Relaxed structures: Pmmn CuTe(001) on F-43m AlAs(110)

7 cells of CuTe(001) on 4 of AlAs(110), with [010] along [1-10]; the film is strained by +1.4% and +0.6% in the plane and −1.4% along its normal. The learned potential PET-MAD placed the film on the substrate, for up to three pairs of terminations. DFT then relaxed up to 6 Å on each side of the interface, with the rest of the substrate held and the rest of the film rigid, and the same atoms of each slab alone.

The interface (36 Al, 36 As, 28 Cu and 28 Te atoms), relaxed in r2SCAN+rVV10:
128
Lattice="4.0073 0 0 0 22.6687 0 0 0 43.2" pbc="T T F"
As 2 4.08 6.821
As 2 9.747 6.821
As 2 15.415 6.821
As 2 21.082 6.821
Al 4.004 5.238 7.5
Al 4.004 10.905 7.5
Al 4.004 16.573 7.5
Al 4.004 22.24 7.5
Al 2.004 2.849 8.943
Al 2.004 8.516 8.943
Al 2.004 14.183 8.943
Al 2.004 19.85 8.943
As 4.007 1.425 9.056
As 4.007 7.093 9.056
As 4.007 12.76 9.056
As 4.007 18.427 9.056
As 2.005 4.222 11.02
As 2.005 9.889 11.02
As 2.005 15.556 11.02
As 2.005 21.224 11.02
Al 0.002 5.652 11.059
Al 0.002 11.32 11.059
Al 0.002 16.987 11.059
Al 0.002 22.654 11.059
As 0 1.417 13.042
Al 2.004 2.834 13.042
As 0 7.084 13.042
Al 2.004 8.501 13.042
As 0 12.751 13.042
Al 2.004 14.168 13.042
As 0 18.418 13.042
Al 2.004 19.835 13.042
Al 0 0 15.046
As 2.004 4.25 15.046
Al 0 5.667 15.046
As 2.004 9.918 15.046
Al 0 11.334 15.046
As 2.004 15.585 15.046
Al 0 17.002 15.046
As 2.004 21.252 15.046
As 0 1.417 17.049
Al 2.004 2.834 17.049
As 0 7.084 17.049
Al 2.004 8.501 17.049
As 0 12.751 17.049
Al 2.004 14.168 17.049
As 0 18.418 17.049
Al 2.004 19.835 17.049
As 2.003 4.271 19.015
Al 4.006 11.318 19.047
As 2.003 21.237 19.046
Al 0 22.64 19.018
Al 4.007 5.676 19.051
As 2.003 9.882 19.074
As 2.003 15.602 19.055
Al 4.007 17.033 19.069
As 4.007 1.444 20.96
Al 2.003 2.836 20.991
As 4.006 12.797 21.037
As 4.006 7.032 21.118
Al 2.002 8.464 21.11
Al 2.002 14.218 21.091
As 4.007 18.507 21.085
Al 2.003 19.935 21.13
Al 4.006 11.007 22.657
Al 4.007 16.745 22.743
Al 4.006 5.199 22.754
Al 0 22.657 22.892
As 2.003 3.922 23.142
As 2.004 21.327 23.144
As 2.002 9.776 23.16
As 2.003 15.477 23.175
Te 0.002 1.49 25.5
Te 0.001 5.297 25.799
Te 0.001 8.362 25.837
Te 0.003 17.726 25.799
Te 0.003 20.72 25.848
Te 0.002 11.445 25.951
Te 0.002 14.555 25.986
Cu 2.006 1.481 27.128
Cu 2.005 5.163 27.384
Cu 0.002 3.264 27.506
Cu 2.005 8.35 27.503
Cu 2.006 17.701 27.461
Cu 2.006 20.815 27.478
Cu 2.006 11.308 27.586
Cu 2.006 14.63 27.625
Cu 0.002 22.59 27.715
Cu 0.002 6.866 28.038
Cu 0.002 16.167 28.128
Cu 0.003 19.23 28.099
Cu 0.002 9.709 28.175
Cu 0.002 13.016 28.152
Te 2.006 3.247 29.16
Te 2.006 22.652 29.368
Te 2.005 6.535 29.616
Te 2.006 16.261 29.742
Te 2.006 19.388 29.698
Te 2.005 9.807 29.788
Te 2.006 12.945 29.753
Te 0.002 1.651 32.812
Te 0.002 4.89 32.812
Te 0.002 8.128 32.812
Te 0.002 11.367 32.812
Te 0.002 14.605 32.812
Te 0.002 17.843 32.812
Te 0.002 21.082 32.812
Cu 2.009 1.66 34.456
Cu 2.009 4.898 34.456
Cu 2.009 8.136 34.456
Cu 2.009 11.375 34.456
Cu 2.009 14.613 34.456
Cu 2.009 17.852 34.456
Cu 2.009 21.09 34.456
Cu 0 0.033 34.951
Cu 0 3.271 34.951
Cu 0 6.509 34.951
Cu 0 9.748 34.951
Cu 0 12.986 34.951
Cu 0 16.225 34.951
Cu 0 19.463 34.951
Te 2 0.031 36.605
Te 2 3.269 36.605
Te 2 6.508 36.605
Te 2 9.746 36.605
Te 2 12.984 36.605
Te 2 16.223 36.605
Te 2 19.461 36.605

The strained slab of Pmmn CuTe(001) alone (28 Cu and 28 Te atoms), relaxed in r2SCAN+rVV10:
56
Lattice="4.0073 0 0 0 22.6687 0 0 0 24" pbc="T T F"
Te 0.006 1.659 6.653
Te 0.006 4.893 6.655
Te 0.006 8.133 6.655
Te 0.006 11.373 6.657
Te 0.006 14.609 6.655
Te 0.006 17.851 6.658
Te 0.006 21.088 6.654
Cu 2.009 1.652 8.301
Cu 2.009 4.895 8.303
Cu 2.009 8.131 8.304
Cu 2.009 11.371 8.305
Cu 2.009 14.614 8.304
Cu 2.009 17.844 8.305
Cu 2.01 21.099 8.303
Cu 0.006 0.04 8.797
Cu 0.006 3.273 8.795
Cu 0.006 6.515 8.796
Cu 0.006 9.749 8.796
Cu 0.006 12.995 8.796
Cu 0.006 16.226 8.797
Cu 0.006 19.474 8.794
Te 2.01 0.04 10.439
Te 2.009 3.276 10.435
Te 2.009 6.512 10.436
Te 2.009 9.754 10.436
Te 2.009 12.99 10.436
Te 2.009 16.231 10.438
Te 2.01 19.471 10.433
Te 0.004 1.657 13.523
Te 0.004 4.896 13.523
Te 0.004 8.134 13.523
Te 0.004 11.373 13.523
Te 0.004 14.611 13.523
Te 0.004 17.849 13.523
Te 0.004 21.088 13.523
Cu 2.01 1.666 15.167
Cu 2.01 4.904 15.167
Cu 2.01 8.143 15.167
Cu 2.01 11.381 15.167
Cu 2.01 14.619 15.167
Cu 2.01 17.858 15.167
Cu 2.01 21.096 15.167
Cu 0.001 0.039 15.662
Cu 0.001 3.277 15.662
Cu 0.001 6.516 15.662
Cu 0.001 9.754 15.662
Cu 0.001 12.992 15.662
Cu 0.001 16.231 15.662
Cu 0.001 19.469 15.662
Te 2.002 0.037 17.316
Te 2.002 3.275 17.316
Te 2.002 6.514 17.316
Te 2.002 9.752 17.316
Te 2.002 12.99 17.316
Te 2.002 16.229 17.316
Te 2.002 19.467 17.316
